Relaxed point defects in Y2Zn16Al (R3m)

Each is one defect in a periodic cell, named by the atoms that it adds and removes. Nearby atoms may have rearranged, and its site needn't be the most stable one. Unless it was free, the lattice is the bulk crystal's, which may come from another functional.

One Y vacancy (Al4Y7Zn64), relaxed in r2SCAN:
75
Lattice="0 10.25 4.3202 8.8768 -5.125 4.3202 8.8768 5.125 -4.3202" pbc="T T T"
Zn 6.792 3.922 -2.366
Zn 10.986 3.922 -2.366
Zn 8.889 7.555 -2.366
Zn 8.889 2.588 -1.983
Zn 6.685 6.406 -1.983
Zn 11.093 6.406 -1.984
Zn 4.425 2.556 -1.339
Zn 13.354 2.555 -1.339
Zn 8.889 10.289 -1.339
Y 8.889 0.008 -0.005
Zn 3.051 0.26 -0.029
Zn 5.761 0.298 -0.045
Zn 12.017 0.298 -0.045
Zn 14.728 0.26 -0.029
Zn 1.749 2.514 -0.029
Zn 16.029 2.513 -0.029
Zn 7.091 2.572 -0.029
Zn 10.688 2.572 -0.029
Zn 3.138 4.842 -0.045
Zn 14.64 4.841 -0.045
Zn 5.771 4.857 -0.029
Zn 12.006 4.857 -0.029
Y 8.889 5.133 -0.025
Y 4.451 7.696 -0.005
Zn 7.57 7.972 -0.029
Zn 10.208 7.971 -0.029
Zn 6.266 10.26 -0.045
Zn 11.512 10.26 -0.045
Zn 7.588 12.626 -0.029
Zn 10.19 12.627 -0.029
Al 4.433 2.561 1.226
Al 13.345 2.561 1.227
Al 8.889 10.279 1.227
Zn 6.726 -1.251 1.961
Zn 11.052 -1.251 1.961
Zn 8.889 2.513 1.968
Zn 6.62 6.444 1.968
Zn 11.159 6.444 1.968
Zn 2.279 6.452 1.961
Zn 15.499 6.452 1.96
Zn 4.442 10.199 1.961
Zn 13.337 10.198 1.96
Zn 4.435 -0.044 2.103
Zn 13.343 -0.044 2.103
Zn 2.178 3.864 2.103
Zn 6.675 3.855 2.136
Zn 11.103 3.855 2.136
Zn 15.599 3.864 2.103
Zn 8.889 7.689 2.136
Zn 6.633 11.579 2.103
Zn 11.145 11.579 2.103
Zn 8.889 -2.491 2.297
Zn 6.722 1.245 2.297
Zn 11.056 1.245 2.297
Zn 4.438 5.201 2.297
Zn 13.34 5.201 2.297
Zn 2.286 8.946 2.297
Zn 15.492 8.946 2.297
Zn 6.605 8.954 2.297
Zn 11.173 8.954 2.297
Zn 8.889 5.133 3.025
Y 8.889 -0.018 4.251
Y 4.451 2.571 4.315
Zn 7.574 2.85 4.293
Zn 10.204 2.85 4.293
Zn 6.254 5.136 4.293
Zn 11.525 5.136 4.293
Zn 7.569 7.414 4.293
Zn 10.21 7.414 4.293
Y 4.428 7.709 4.251
Y 13.351 7.709 4.25
Al 8.889 5.133 5.651
Zn 8.889 2.553 6.444
Zn 6.654 6.424 6.444
Zn 11.124 6.424 6.445

One Zn vacancy (Al4Y8Zn63), relaxed in r2SCAN:
75
Lattice="0 10.25 4.3202 8.8768 -5.125 4.3202 8.8768 5.125 -4.3202" pbc="T T T"
Y 8.86 5.105 -4.305
Zn 6.663 3.764 -2.37
Zn 11.002 3.87 -2.335
Zn 8.869 7.622 -2.349
Zn 8.811 2.541 -1.99
Zn 6.721 6.335 -2.025
Zn 11.044 6.37 -2.007
Zn 4.511 2.52 -1.376
Zn 13.311 2.558 -1.34
Zn 8.871 10.253 -1.325
Zn 5.787 0.327 -0.107
Zn 7.049 2.512 -0.107
Y 8.867 5.1 -0.059
Y 8.897 -0.012 0.049
Zn 3.127 0.271 -0.035
Zn 11.996 0.278 -0.023
Zn 14.627 0.278 -0.027
Zn 1.817 2.557 -0.021
Zn 10.681 2.559 -0.019
Zn 15.94 2.569 -0.011
Zn 3.132 4.835 -0.021
Zn 5.767 4.844 -0.035
Zn 12.008 4.837 -0.036
Zn 14.643 4.861 -0.024
Y 4.447 7.712 0.016
Y 13.312 7.689 0.004
Zn 7.542 7.964 -0.012
Zn 10.172 7.986 -0.023
Zn 11.485 10.26 -0.023
Zn 10.189 12.548 -0.012
Zn 6.258 10.304 0.055
Zn 7.521 12.491 0.055
Al 4.451 2.555 1.214
Al 13.314 2.558 1.237
Al 8.816 10.285 1.272
Zn 6.71 -1.25 1.97
Zn 11.028 -1.242 1.983
Zn 8.876 2.501 1.97
Zn 2.272 6.445 1.972
Zn 11.148 6.44 1.955
Zn 15.481 6.437 2.004
Zn 6.588 6.474 1.985
Zn 13.313 10.188 1.955
Zn 4.51 10.285 1.95
Zn 4.443 -0.036 2.108
Zn 13.318 -0.044 2.134
Zn 2.207 3.851 2.14
Zn 6.691 3.858 2.108
Zn 11.078 3.855 2.138
Zn 8.871 7.684 2.143
Zn 11.097 11.538 2.143
Zn 15.53 3.848 2.169
Zn 8.876 -2.504 2.326
Zn 6.711 1.25 2.277
Zn 11.045 1.252 2.326
Zn 4.444 5.188 2.314
Zn 13.315 5.187 2.311
Zn 2.312 8.949 2.296
Zn 11.152 8.937 2.299
Zn 15.48 8.938 2.311
Zn 6.643 9.036 2.33
Zn 8.879 5.131 2.98
Y 13.29 7.702 4.225
Y 8.876 0 4.271
Zn 7.55 2.826 4.296
Zn 10.184 2.848 4.309
Zn 6.254 5.119 4.284
Zn 11.511 5.132 4.293
Zn 7.563 7.408 4.301
Zn 10.196 7.41 4.297
Y 4.455 7.708 4.261
Al 8.88 5.129 5.557
Zn 8.871 2.564 6.489
Zn 6.639 6.416 6.458
Zn 11.136 6.426 6.454

One Al vacancy (Al3Y8Zn64), relaxed in r2SCAN:
75
Lattice="0 10.25 4.3202 8.8768 -5.125 4.3202 8.8768 5.125 -4.3202" pbc="T T T"
Y 8.867 5.119 -4.256
Zn 6.736 3.889 -2.33
Zn 11.054 3.881 -2.341
Zn 8.889 7.633 -2.341
Zn 8.889 2.627 -1.988
Zn 6.719 6.384 -1.988
Zn 11.054 6.382 -2.035
Zn 4.379 2.528 -1.367
Zn 13.34 2.558 -1.335
Zn 8.885 10.273 -1.335
Zn 3.099 0.332 -0.098
Zn 1.837 2.518 -0.098
Y 8.905 -0.014 0.022
Zn 5.759 0.281 -0.027
Zn 12.015 0.285 -0.02
Zn 14.646 0.284 -0.017
Zn 7.073 2.565 -0.011
Zn 10.7 2.575 -0.001
Zn 15.962 2.563 -0.014
Zn 3.123 4.847 -0.027
Zn 5.758 4.843 -0.011
Zn 14.634 4.842 -0.028
Zn 11.998 4.868 -0.013
Y 8.889 5.132 -0.038
Y 4.44 7.719 0.022
Zn 7.58 7.979 -0.001
Zn 10.215 7.957 -0.013
Zn 6.254 10.262 -0.02
Zn 11.511 10.252 -0.028
Zn 7.569 12.541 -0.017
Zn 10.201 12.542 -0.014
Al 4.436 2.561 1.222
Al 13.328 2.563 1.244
Al 8.884 10.261 1.244
Zn 11.099 -1.358 1.956
Zn 6.761 -1.258 1.989
Zn 8.896 2.504 1.986
Zn 11.16 6.443 2.02
Zn 15.499 6.445 1.962
Zn 2.291 6.485 1.989
Zn 6.616 6.452 1.986
Zn 13.331 10.2 1.962
Zn 4.374 10.291 1.956
Zn 4.446 -0.031 2.118
Zn 13.322 -0.038 2.141
Zn 2.196 3.866 2.118
Zn 15.564 3.863 2.146
Zn 11.127 11.548 2.146
Zn 6.628 11.556 2.141
Zn 6.686 3.86 2.152
Zn 11.109 3.856 2.18
Zn 8.894 7.693 2.18
Zn 8.96 -2.595 2.336
Zn 6.722 1.248 2.321
Zn 11.044 1.218 2.308
Zn 4.442 5.198 2.321
Zn 13.327 5.194 2.319
Zn 11.162 8.945 2.319
Zn 15.484 8.94 2.306
Zn 6.576 8.956 2.308
Zn 2.233 9.058 2.336
Zn 8.898 5.137 3.04
Y 13.35 7.708 4.234
Y 8.898 -0.019 4.269
Y 4.45 2.569 4.332
Zn 7.591 2.871 4.307
Zn 10.209 2.867 4.323
Zn 6.282 5.139 4.307
Zn 7.587 7.407 4.323
Y 4.432 7.716 4.269
Zn 11.488 5.185 4.392
Zn 10.234 7.357 4.392
Zn 8.95 5.167 5.632
Zn 8.892 2.601 6.471
Zn 6.698 6.4 6.471
